Relaxed structures from a DFT study of Re on Zr's site in free-standing monolayer ZrNCl (β)

They can include metastable forms and reference structures, such as a clean host or a free molecule. Learned potentials proposed many of the starting structures, and made any amorphous part.

A slab (Cl54N54ReZr53, charge +2, net moment 1 μB), relaxed in r2SCAN+rVV10:
162
Lattice="16.2167 9.3627 0 -16.2167 9.3627 0 0 0 22" pbc="T T F"
Cl 0.006 2.088 7.841
Cl -14.405 8.325 7.842
Cl 14.415 8.323 7.835
Cl -3.611 2.1 7.864
Cl 3.575 2.065 7.912
Cl 1.805 5.146 7.946
Cl -9.01 5.208 7.915
Cl -5.405 5.209 7.913
Cl -1.794 5.198 7.913
Cl 5.387 5.171 7.949
Cl 9.005 5.2 7.931
Cl -7.23 8.337 7.928
Cl -3.612 8.332 7.916
Cl 0.004 8.32 7.916
Cl 3.604 8.297 7.927
Cl 7.209 8.304 7.925
Cl 10.828 8.327 7.911
Cl -10.857 8.354 7.946
Cl -9.045 11.444 7.949
Cl 1.808 11.442 7.913
Cl 5.409 11.433 7.916
Cl 9.016 11.437 7.911
Cl -5.421 11.455 7.926
Cl -1.805 11.453 7.911
Cl 0.014 14.549 7.865
Cl -3.593 14.577 7.912
Cl 3.604 14.574 7.913
Zr 1.807 1.044 9.586
Zr -1.846 1.082 9.57
Zr 0.014 16.587 9.571
Zr -7.205 4.163 9.7
Zr -3.61 4.183 9.699
Zr -0.006 4.172 9.699
Zr 7.196 4.155 9.731
Zr -9.005 7.283 9.714
Zr -5.41 7.293 9.707
Zr -1.806 7.299 9.698
Zr 1.804 7.287 9.714
Zr 5.404 7.27 9.722
Zr 9.008 7.276 9.709
Zr 12.618 7.286 9.675
Zr -7.219 10.409 9.723
Zr -3.612 10.409 9.705
Zr 0.001 10.405 9.7
Zr 3.61 10.395 9.707
Zr 7.208 10.394 9.705
Zr 10.8 10.408 9.693
Zr -5.412 13.526 9.71
Zr -1.804 13.514 9.694
Zr 1.817 13.509 9.7
Zr 5.417 13.514 9.698
Zr 3.609 16.636 9.699
Zr 3.589 4.149 9.754
Zr -10.83 10.397 9.753
N 16.192 9.349 10.042
N -1.801 3.106 10.15
N 12.651 9.393 10.139
N -1.757 15.623 10.139
N 1.778 3.021 10.223
N -5.393 3.119 10.156
N 5.374 3.104 10.208
N -7.207 6.242 10.167
N -3.604 6.248 10.163
N -0.003 6.239 10.161
N 3.597 6.219 10.19
N 7.209 6.232 10.184
N 10.836 6.257 10.163
N -12.712 9.393 10.223
N -9.033 9.369 10.19
N -5.415 9.372 10.173
N -1.805 9.376 10.161
N 1.802 9.364 10.167
N 5.409 9.351 10.173
N 9.02 9.358 10.164
N -7.216 12.491 10.184
N -3.603 12.496 10.165
N 0.004 12.496 10.157
N 3.609 12.481 10.163
N 7.217 12.476 10.16
N 1.789 15.614 10.15
N 5.401 15.605 10.161
N -1.649 0.987 11.791
N 12.647 7.303 11.847
N 0.029 16.804 11.793
N 3.549 4.143 11.913
N 7.18 4.146 11.897
N -7.191 4.154 11.867
N -3.579 4.159 11.866
N -0.004 4.184 11.856
N -9.004 7.274 11.878
N -5.403 7.287 11.875
N -1.803 7.302 11.865
N 1.797 7.293 11.878
N 5.401 7.272 11.889
N 9.017 7.274 11.877
N -10.855 10.366 11.913
N -7.219 10.405 11.889
N -3.608 10.419 11.873
N 0.001 10.422 11.867
N 3.609 10.404 11.875
N 7.219 10.393 11.873
N 10.841 10.388 11.858
N -5.409 13.536 11.877
N 1.812 13.547 11.867
N 5.422 13.514 11.864
N -1.8 13.558 11.858
N 3.621 16.631 11.857
N 1.553 0.899 11.97
Re 16.204 9.356 11.994
Zr -5.393 3.12 12.321
Zr -1.777 3.142 12.331
Zr -7.195 6.236 12.336
Zr 7.204 6.236 12.349
Zr 10.815 6.245 12.329
Zr -3.601 6.254 12.332
Zr -0.01 6.281 12.333
Zr -5.407 9.369 12.341
Zr -1.805 9.383 12.33
Zr 1.802 9.378 12.336
Zr 5.41 9.36 12.34
Zr 9.019 9.357 12.33
Zr 12.635 9.358 12.299
Zr -7.215 12.485 12.349
Zr -3.604 12.496 12.331
Zr 0.004 12.496 12.322
Zr 3.615 12.481 12.331
Zr 7.223 12.472 12.329
Zr -1.795 15.626 12.299
Zr 1.832 15.617 12.331
Zr 5.434 15.577 12.333
Zr 5.382 3.108 12.366
Zr 1.737 3.155 12.389
Zr 3.593 6.249 12.354
Zr -12.617 9.291 12.389
Zr -9.009 9.351 12.354
Cl 14.621 8.443 13.98
Cl -3.534 2.042 14.069
Cl 3.487 2.013 14.106
Cl -5.387 5.187 14.116
Cl -1.806 5.218 14.108
Cl 1.773 5.218 14.134
Cl 5.378 5.182 14.14
Cl 9.014 5.205 14.129
Cl -10.812 8.291 14.134
Cl -7.205 8.315 14.13
Cl -3.6 8.334 14.12
Cl -0.007 8.343 14.122
Cl 3.598 8.329 14.13
Cl 7.221 8.318 14.126
Cl 10.872 8.327 14.105
Cl -9.04 11.43 14.14
Cl 5.417 11.442 14.12
Cl 9.043 11.431 14.113
Cl -5.403 11.459 14.127
Cl -1.796 11.48 14.114
Cl 1.799 11.467 14.117
Cl 7.222 14.549 14.122
Cl -3.57 14.616 14.106
Cl 0.002 14.645 14.069
Cl 3.616 14.554 14.108
Cl -0.042 2.226 14.165
Cl 1.907 17.577 14.165

A slab (Cl54N54ReZr53, net moment 1 μB), relaxed in r2SCAN+rVV10:
162
Lattice="16.2167 9.3627 0 -16.2167 9.3627 0 0 0 22" pbc="T T F"
Cl -3.607 2.083 7.884
Cl 0.001 2.073 7.863
Cl 3.607 2.081 7.886
Cl -9.011 5.203 7.909
Cl -5.403 5.2 7.911
Cl -1.8 5.196 7.906
Cl 1.801 5.195 7.904
Cl 5.402 5.199 7.911
Cl 9.009 5.201 7.909
Cl -14.418 8.325 7.862
Cl -10.82 8.325 7.906
Cl -7.209 8.322 7.911
Cl -3.603 8.323 7.909
Cl 0 8.324 7.909
Cl 3.603 8.322 7.911
Cl 7.207 8.322 7.909
Cl 10.817 8.323 7.905
Cl 14.422 8.325 7.862
Cl -9.012 11.441 7.908
Cl -5.405 11.445 7.91
Cl -1.801 11.448 7.91
Cl 1.802 11.447 7.908
Cl 5.405 11.445 7.911
Cl 9.012 11.442 7.911
Cl -3.598 14.568 7.903
Cl 0.002 14.562 7.885
Cl 3.597 14.571 7.906
Zr -1.814 1.047 9.645
Zr 1.809 1.043 9.643
Zr 0.001 16.637 9.642
Zr -7.206 4.161 9.715
Zr -3.601 4.159 9.714
Zr 0.004 4.167 9.698
Zr 3.602 4.162 9.713
Zr 7.206 4.159 9.714
Zr -12.615 7.283 9.699
Zr -9.007 7.279 9.714
Zr -5.403 7.283 9.717
Zr -1.804 7.287 9.714
Zr 1.802 7.283 9.714
Zr 5.405 7.283 9.717
Zr 9.005 7.282 9.713
Zr -10.81 10.403 9.712
Zr -7.209 10.403 9.716
Zr -3.604 10.404 9.716
Zr 0.002 10.406 9.714
Zr 3.603 10.405 9.717
Zr 7.209 10.401 9.717
Zr 10.815 10.402 9.713
Zr -5.406 13.524 9.714
Zr -1.803 13.526 9.713
Zr 1.803 13.524 9.712
Zr 5.409 13.524 9.714
Zr -3.607 16.639 9.698
N -0.007 0.003 10.11
N -1.787 3.102 10.149
N 12.637 9.359 10.149
N -5.402 3.118 10.161
N 1.798 3.091 10.152
N 5.398 3.118 10.162
N -10.821 6.247 10.16
N -7.204 6.243 10.167
N -3.601 6.235 10.165
N -0.004 6.242 10.16
N 3.603 6.238 10.165
N 7.205 6.237 10.166
N 10.809 6.246 10.16
N -12.633 9.374 10.155
N -9.014 9.36 10.165
N -5.408 9.364 10.169
N -1.799 9.369 10.166
N 1.802 9.362 10.167
N 5.403 9.365 10.169
N 9.017 9.364 10.165
N -7.206 12.485 10.167
N -3.6 12.486 10.165
N -0.002 12.492 10.161
N 3.604 12.49 10.165
N 7.209 12.481 10.167
N -1.778 15.624 10.152
N 1.783 15.617 10.155
N -1.674 0.966 11.845
N 1.684 0.988 11.843
N -0.014 16.774 11.843
N 3.591 4.148 11.875
N -7.194 4.153 11.879
N -3.582 4.157 11.874
N -0.004 4.155 11.864
N 7.199 4.159 11.88
N -12.615 7.283 11.865
N -9.009 7.283 11.879
N -5.405 7.279 11.882
N -1.796 7.284 11.879
N 1.799 7.289 11.879
N 5.398 7.277 11.882
N 9.011 7.276 11.879
N 12.617 7.289 11.864
N -10.836 10.388 11.874
N -7.21 10.398 11.883
N -3.603 10.413 11.882
N -0.003 10.413 11.88
N 3.607 10.408 11.883
N 7.211 10.404 11.882
N 10.826 10.387 11.874
N -5.413 13.523 11.879
N -1.797 13.542 11.875
N 5.405 13.524 11.879
N 1.803 13.553 11.874
Re -16.206 9.357 12.158
Zr -5.387 3.111 12.323
Zr -1.778 3.098 12.31
Zr 1.773 3.111 12.313
Zr -10.806 6.239 12.328
Zr -7.204 6.237 12.332
Zr -3.597 6.238 12.33
Zr 0.001 6.246 12.327
Zr 3.595 6.235 12.33
Zr 7.203 6.24 12.333
Zr 10.809 6.24 12.327
Zr -12.642 9.348 12.31
Zr -9.018 9.362 12.331
Zr -5.404 9.363 12.335
Zr -1.803 9.368 12.333
Zr 1.801 9.37 12.333
Zr 5.407 9.362 12.335
Zr 9.016 9.359 12.33
Zr 12.645 9.354 12.311
Zr -10.821 12.476 12.325
Zr -7.214 12.481 12.333
Zr -3.602 12.495 12.331
Zr 0.002 12.497 12.326
Zr 3.601 12.492 12.331
Zr 7.214 12.483 12.332
Zr -1.808 15.635 12.313
Zr 1.799 15.638 12.311
Cl 0.002 2.034 14.084
Cl -3.551 2.05 14.101
Cl 3.553 2.051 14.097
Cl -9.006 5.2 14.136
Cl -5.389 5.188 14.133
Cl -1.787 5.183 14.123
Cl 1.788 5.185 14.127
Cl 5.391 5.188 14.133
Cl 9.006 5.2 14.135
Cl -10.836 8.319 14.126
Cl -7.211 8.319 14.136
Cl -3.599 8.323 14.138
Cl 0 8.327 14.135
Cl 3.599 8.322 14.136
Cl 7.21 8.319 14.138
Cl 10.835 8.32 14.123
Cl 14.455 8.344 14.086
Cl -14.468 8.353 14.08
Cl -9.029 11.436 14.135
Cl -5.407 11.448 14.137
Cl 5.407 11.449 14.136
Cl 9.03 11.437 14.133
Cl -1.798 11.464 14.134
Cl 1.799 11.465 14.135
Cl -3.596 14.584 14.128
Cl 0.001 14.624 14.098
Cl 3.594 14.588 14.126

A slab (Cl54N54ReZr53, net moment 3 μB), relaxed in r2SCAN+rVV10:
162
Lattice="16.2167 9.3627 0 -16.2167 9.3627 0 0 0 22" pbc="T T F"
Cl -3.615 2.088 7.881
Cl 0.001 2.079 7.859
Cl 3.608 2.081 7.89
Cl -9.009 5.202 7.909
Cl -5.402 5.203 7.911
Cl -1.799 5.201 7.907
Cl 1.803 5.191 7.91
Cl 5.399 5.196 7.917
Cl 9.006 5.199 7.914
Cl -14.415 8.323 7.859
Cl -10.819 8.327 7.911
Cl -7.209 8.326 7.916
Cl -3.603 8.327 7.913
Cl 0.001 8.326 7.913
Cl 3.601 8.32 7.917
Cl 7.204 8.32 7.913
Cl 10.814 8.321 7.907
Cl 14.418 8.324 7.859
Cl -9.015 11.442 7.916
Cl -5.406 11.447 7.916
Cl 1.801 11.449 7.915
Cl 5.403 11.443 7.915
Cl 9.01 11.441 7.911
Cl -1.801 11.451 7.916
Cl -3.596 14.569 7.909
Cl 0.002 14.559 7.889
Cl 3.598 14.57 7.911
Zr -1.827 1.056 9.631
Zr -14.404 10.406 9.641
Zr 0.004 16.632 9.639
Zr -7.206 4.161 9.716
Zr -3.603 4.162 9.714
Zr 0.004 4.165 9.701
Zr 3.599 4.159 9.721
Zr 7.203 4.157 9.721
Zr -12.611 7.282 9.703
Zr -9.006 7.28 9.717
Zr -5.402 7.285 9.719
Zr -1.803 7.289 9.716
Zr 1.801 7.284 9.718
Zr 5.403 7.281 9.722
Zr 9.003 7.28 9.716
Zr -10.814 10.4 9.722
Zr -7.211 10.404 9.722
Zr -3.604 10.406 9.721
Zr 0.002 10.409 9.72
Zr 3.602 10.406 9.722
Zr 7.207 10.399 9.719
Zr 10.811 10.403 9.714
Zr -5.408 13.524 9.718
Zr -1.802 13.529 9.72
Zr 1.803 13.527 9.721
Zr 5.41 13.522 9.716
Zr -3.606 16.641 9.7
N -0.009 0.004 10.093
N -1.792 3.108 10.144
N 12.632 9.362 10.144
N -5.404 3.12 10.162
N 1.797 3.083 10.161
N 5.394 3.117 10.171
N -10.815 6.244 10.162
N -7.202 6.243 10.168
N -3.599 6.238 10.167
N -0.004 6.241 10.163
N 3.601 6.236 10.171
N 7.203 6.236 10.172
N 10.81 6.245 10.163
N -12.637 9.373 10.162
N -9.015 9.361 10.172
N -5.408 9.366 10.173
N -1.799 9.371 10.171
N 1.801 9.363 10.172
N 5.401 9.362 10.173
N 9.015 9.362 10.167
N -7.209 12.486 10.172
N -3.599 12.489 10.171
N -0.002 12.495 10.169
N 3.603 12.491 10.171
N 7.211 12.479 10.168
N -1.773 15.628 10.158
N 1.785 15.619 10.159
N -1.691 0.976 11.828
N 1.678 0.968 11.849
N 0.001 16.785 11.845
N 3.583 4.145 11.883
N -7.194 4.153 11.88
N -3.582 4.158 11.876
N -0.004 4.157 11.864
N 7.196 4.157 11.886
N -12.604 7.276 11.866
N -9.004 7.282 11.881
N -5.403 7.281 11.885
N -1.796 7.285 11.881
N 1.799 7.29 11.883
N 5.396 7.276 11.888
N 9.01 7.275 11.882
N 12.618 7.289 11.863
N -10.84 10.388 11.884
N -7.212 10.399 11.888
N -3.602 10.414 11.887
N -0.002 10.416 11.885
N 3.606 10.408 11.887
N 7.211 10.402 11.885
N 10.824 10.388 11.876
N -5.414 13.525 11.883
N -1.799 13.548 11.882
N 5.409 13.521 11.881
N 1.803 13.557 11.883
Re -0.009 0.004 12.112
Zr -5.389 3.112 12.325
Zr -1.782 3.099 12.314
Zr 1.767 3.106 12.323
Zr 5.391 3.111 12.335
Zr -10.8 6.236 12.331
Zr -7.201 6.237 12.335
Zr -3.597 6.24 12.333
Zr 0.001 6.246 12.33
Zr 3.593 6.234 12.336
Zr 7.201 6.239 12.338
Zr 10.809 6.241 12.33
Zr -12.645 9.336 12.328
Zr -9.02 9.36 12.337
Zr -5.404 9.364 12.339
Zr -1.802 9.37 12.337
Zr 1.8 9.372 12.338
Zr 5.406 9.361 12.339
Zr 9.015 9.358 12.333
Zr 12.642 9.358 12.313
Zr -7.215 12.481 12.338
Zr -3.603 12.497 12.336
Zr 0.002 12.502 12.333
Zr 3.602 12.494 12.337
Zr 7.215 12.482 12.335
Zr -1.803 15.64 12.321
Zr 1.807 15.645 12.327
Cl -3.555 2.053 14.107
Cl -0.003 2.057 14.098
Cl 3.547 2.05 14.104
Cl -9.001 5.197 14.139
Cl -5.388 5.188 14.134
Cl -1.79 5.185 14.124
Cl 1.786 5.187 14.131
Cl 5.388 5.188 14.139
Cl 9.006 5.201 14.139
Cl -14.379 8.302 14.138
Cl -10.819 8.315 14.13
Cl -7.208 8.318 14.139
Cl -3.598 8.323 14.141
Cl -0.001 8.327 14.139
Cl 3.598 8.322 14.141
Cl 7.21 8.318 14.141
Cl 10.834 8.322 14.124
Cl 14.446 8.344 14.089
Cl -9.029 11.436 14.141
Cl -5.407 11.45 14.141
Cl 5.409 11.446 14.139
Cl 9.03 11.436 14.134
Cl -1.798 11.466 14.138
Cl 1.799 11.465 14.141
Cl -3.596 14.588 14.13
Cl -0.001 14.628 14.105
Cl 3.606 14.575 14.129

A slab (Cl54N54ReZr53, charge +1, net moment 2 μB), relaxed in r2SCAN+rVV10:
162
Lattice="16.2167 9.3627 0 -16.2167 9.3627 0 0 0 22" pbc="T T F"
Cl -3.608 2.083 7.891
Cl -0.001 2.073 7.868
Cl 3.608 2.084 7.891
Cl -9.013 5.204 7.918
Cl -5.403 5.199 7.918
Cl -1.8 5.189 7.915
Cl 1.799 5.189 7.915
Cl 5.403 5.199 7.919
Cl 9.012 5.204 7.918
Cl -14.423 8.327 7.869
Cl -10.824 8.327 7.915
Cl -7.21 8.323 7.919
Cl -3.603 8.32 7.919
Cl -0.001 8.319 7.918
Cl 3.602 8.321 7.919
Cl 7.21 8.323 7.919
Cl 10.824 8.327 7.915
Cl 14.422 8.327 7.868
Cl -9.013 11.443 7.918
Cl -5.404 11.446 7.919
Cl -1.801 11.447 7.918
Cl 1.8 11.447 7.918
Cl 5.404 11.446 7.919
Cl 9.012 11.443 7.918
Cl -3.594 14.574 7.915
Cl 0 14.561 7.891
Cl 3.593 14.574 7.915
Zr -1.81 1.045 9.636
Zr 1.809 1.045 9.637
Zr 0 16.637 9.636
Zr -7.208 4.162 9.713
Zr -3.605 4.162 9.711
Zr 0 4.16 9.696
Zr 3.604 4.162 9.711
Zr 7.207 4.162 9.713
Zr -12.615 7.283 9.696
Zr -9.009 7.282 9.712
Zr -5.405 7.282 9.715
Zr -1.802 7.283 9.712
Zr 1.802 7.283 9.712
Zr 5.405 7.283 9.715
Zr 9.008 7.282 9.712
Zr 12.614 7.283 9.696
Zr -10.811 10.404 9.711
Zr -7.208 10.403 9.715
Zr -3.604 10.404 9.715
Zr 0 10.404 9.713
Zr 3.603 10.404 9.715
Zr 7.207 10.403 9.715
Zr 10.81 10.404 9.711
Zr -5.407 13.524 9.712
Zr -1.802 13.524 9.711
Zr 1.801 13.524 9.711
Zr 5.406 13.524 9.712
N 0 0.001 10.127
N -5.4 3.117 10.168
N -1.801 3.091 10.161
N 1.8 3.091 10.161
N 5.399 3.118 10.169
N -10.823 6.249 10.166
N -7.209 6.242 10.171
N -3.601 6.236 10.17
N 0 6.229 10.166
N 3.601 6.236 10.171
N 7.208 6.242 10.171
N 10.822 6.249 10.166
N -12.641 9.377 10.161
N -9.017 9.364 10.171
N -5.406 9.363 10.173
N -1.801 9.363 10.171
N 1.8 9.363 10.171
N 5.405 9.363 10.173
N 9.015 9.364 10.17
N 12.64 9.377 10.161
N -7.208 12.485 10.171
N -3.6 12.49 10.17
N 0 12.492 10.168
N 3.599 12.49 10.17
N 7.207 12.485 10.171
N -1.777 15.622 10.161
N 1.776 15.622 10.161
N -1.674 0.967 11.841
N 1.674 0.968 11.841
N 0 16.792 11.841
N -3.582 4.148 11.876
N 3.581 4.148 11.876
N -7.199 4.156 11.879
N -0.001 4.15 11.863
N 7.198 4.157 11.88
N -12.623 7.288 11.863
N -9.012 7.279 11.879
N -5.401 7.279 11.882
N -1.798 7.282 11.878
N 1.797 7.282 11.878
N 5.401 7.279 11.882
N 9.011 7.279 11.878
N 12.622 7.288 11.863
N -10.834 10.391 11.876
N -7.214 10.401 11.882
N -3.603 10.41 11.882
N 0 10.414 11.879
N 3.602 10.409 11.882
N 7.213 10.401 11.881
N 10.834 10.391 11.875
N -5.408 13.528 11.878
N 5.407 13.528 11.878
N -1.802 13.551 11.875
N 1.801 13.55 11.876
Re 0 0 12.173
Zr -5.396 3.116 12.332
Zr -1.776 3.108 12.32
Zr 1.776 3.108 12.321
Zr 5.395 3.116 12.333
Zr -10.808 6.24 12.334
Zr -7.204 6.239 12.338
Zr -3.598 6.237 12.336
Zr 0 6.247 12.334
Zr 3.598 6.238 12.336
Zr 7.203 6.239 12.338
Zr 10.807 6.24 12.334
Zr -12.638 9.348 12.321
Zr 12.637 9.347 12.32
Zr -9.017 9.361 12.336
Zr -5.406 9.363 12.339
Zr -1.802 9.368 12.338
Zr 1.801 9.368 12.338
Zr 5.405 9.363 12.339
Zr 9.016 9.361 12.336
Zr -7.212 12.482 12.338
Zr -3.603 12.491 12.336
Zr 0 12.496 12.332
Zr 3.602 12.491 12.336
Zr 7.212 12.482 12.338
Zr -1.804 15.634 12.32
Zr 1.803 15.634 12.32
Cl 0 2.024 14.082
Cl 3.548 2.049 14.095
Cl -3.549 2.05 14.094
Cl -9.008 5.201 14.131
Cl -5.39 5.188 14.13
Cl -1.787 5.18 14.122
Cl 1.785 5.18 14.122
Cl 5.389 5.188 14.13
Cl 9.007 5.201 14.131
Cl -10.838 8.32 14.122
Cl -7.212 8.319 14.132
Cl -3.598 8.321 14.132
Cl 0 8.325 14.131
Cl 3.598 8.321 14.132
Cl 7.211 8.319 14.132
Cl 10.837 8.32 14.121
Cl -14.466 8.354 14.081
Cl 14.465 8.352 14.081
Cl -9.03 11.437 14.13
Cl -5.407 11.449 14.132
Cl 5.407 11.449 14.132
Cl 9.03 11.437 14.13
Cl -1.798 11.465 14.129
Cl 1.797 11.465 14.129
Cl -3.593 14.589 14.121
Cl -0.001 14.628 14.094
Cl 3.593 14.589 14.121

A slab (Cl54N54ReZr53, charge +2, net moment 1 μB), relaxed in HSE06:
162
Lattice="16.2183 9.3637 0 -16.2183 9.3637 0 0 0 22" pbc="T T F"
Cl 0.009 2.085 7.846
Cl -14.408 8.329 7.846
Cl 14.419 8.325 7.838
Cl -3.606 2.103 7.866
Cl 3.565 2.058 7.923
Cl -9.011 5.21 7.918
Cl -5.403 5.21 7.916
Cl -1.79 5.197 7.917
Cl 9.005 5.2 7.939
Cl -7.236 8.341 7.933
Cl -3.614 8.334 7.919
Cl 0.006 8.319 7.918
Cl 3.605 8.29 7.933
Cl 7.21 8.3 7.931
Cl 10.833 8.327 7.915
Cl 1.81 11.443 7.916
Cl 5.41 11.431 7.919
Cl 9.02 11.436 7.913
Cl -5.426 11.458 7.931
Cl -1.805 11.457 7.913
Cl -3.591 14.582 7.915
Cl 0.018 14.553 7.865
Cl 3.606 14.579 7.917
Cl 1.806 5.131 7.958
Cl 5.383 5.162 7.961
Cl -10.871 8.362 7.957
Cl -9.056 11.445 7.961
Zr 1.802 1.041 9.587
Zr -1.847 1.087 9.568
Zr 0.017 16.585 9.568
Zr -7.204 4.163 9.699
Zr -3.609 4.185 9.699
Zr -0.007 4.172 9.702
Zr 7.193 4.153 9.737
Zr -9.006 7.283 9.716
Zr -5.411 7.294 9.707
Zr -1.806 7.301 9.697
Zr 1.804 7.286 9.716
Zr 5.404 7.267 9.726
Zr 9.01 7.276 9.711
Zr 12.622 7.288 9.673
Zr -7.223 10.411 9.726
Zr -3.614 10.412 9.704
Zr 0.002 10.407 9.699
Zr 3.611 10.394 9.707
Zr 7.21 10.392 9.704
Zr 10.802 10.409 9.691
Zr -5.413 13.529 9.711
Zr -1.803 13.514 9.691
Zr 1.82 13.51 9.699
Zr 5.42 13.514 9.697
Zr 3.61 16.636 9.702
Zr 3.584 4.143 9.765
Zr -10.839 10.396 9.765
N 16.188 9.346 10.032
N -5.392 3.12 10.147
N -1.8 3.111 10.142
N 12.652 9.397 10.129
N 0.006 12.499 10.147
N -1.755 15.622 10.128
N 1.794 15.614 10.142
N 1.774 3.008 10.231
N 5.369 3.1 10.211
N -7.207 6.243 10.159
N -0.003 6.242 10.153
N 3.596 6.215 10.187
N 7.21 6.23 10.18
N -3.604 6.251 10.155
N 10.841 6.259 10.157
N 5.409 9.349 10.166
N -12.726 9.397 10.231
N -9.038 9.37 10.187
N -5.418 9.374 10.166
N -1.805 9.38 10.151
N 1.803 9.365 10.159
N 9.022 9.357 10.156
N -7.218 12.493 10.18
N -3.604 12.498 10.156
N 3.611 12.482 10.154
N 7.22 12.475 10.151
N 5.404 15.604 10.153
N -1.651 0.995 11.771
N -7.191 4.153 11.849
N -0.005 4.191 11.841
N -1.804 7.306 11.846
N 12.656 7.307 11.831
N 0.001 10.424 11.849
N 10.843 10.39 11.839
N 1.814 13.547 11.85
N 5.425 13.513 11.846
N -1.8 13.559 11.839
N 3.627 16.628 11.841
N 0.036 16.8 11.771
N 3.544 4.142 11.906
N 7.178 4.144 11.886
N -3.579 4.161 11.85
N -9.003 7.273 11.863
N -5.403 7.288 11.858
N 1.797 7.295 11.863
N 5.401 7.271 11.876
N 9.021 7.274 11.862
N -10.859 10.362 11.906
N -7.221 10.406 11.876
N -3.609 10.421 11.855
N 3.61 10.404 11.858
N 7.221 10.392 11.855
N -5.408 13.539 11.862
N 1.523 0.88 11.99
Re 16.193 9.349 11.97
Zr -5.393 3.121 12.296
Zr -1.777 3.149 12.312
Zr -7.195 6.235 12.311
Zr 3.592 6.25 12.334
Zr 7.206 6.235 12.328
Zr 10.82 6.247 12.305
Zr -3.602 6.257 12.307
Zr -0.012 6.286 12.309
Zr -9.01 9.35 12.334
Zr -5.408 9.371 12.316
Zr -1.806 9.386 12.303
Zr 1.802 9.379 12.311
Zr 5.412 9.359 12.316
Zr 9.021 9.358 12.305
Zr 12.636 9.363 12.271
Zr -7.216 12.486 12.328
Zr -3.604 12.498 12.306
Zr 0.006 12.497 12.295
Zr 3.617 12.48 12.306
Zr 7.226 12.471 12.303
Zr -1.792 15.626 12.271
Zr 1.838 15.614 12.311
Zr 5.437 15.574 12.309
Zr 5.379 3.106 12.351
Zr 1.728 3.162 12.382
Zr -12.616 9.279 12.382
Cl 14.668 8.469 13.935
Cl -3.53 2.04 14.04
Cl 0.001 14.651 14.04
Cl 3.474 2.006 14.085
Cl -5.386 5.186 14.088
Cl -1.811 5.227 14.079
Cl 1.772 5.225 14.111
Cl 5.377 5.18 14.117
Cl 9.018 5.206 14.102
Cl -10.807 8.286 14.11
Cl -7.206 8.315 14.104
Cl -3.6 8.337 14.092
Cl -0.008 8.346 14.093
Cl 3.598 8.33 14.104
Cl 7.225 8.318 14.099
Cl 10.882 8.329 14.077
Cl -9.044 11.43 14.117
Cl 5.42 11.441 14.092
Cl 9.048 11.43 14.084
Cl -5.403 11.462 14.099
Cl -1.795 11.485 14.084
Cl 1.798 11.47 14.088
Cl 3.622 14.546 14.079
Cl 7.224 14.547 14.093
Cl -3.564 14.624 14.077
Cl -0.05 2.285 14.162
Cl 1.953 17.542 14.162
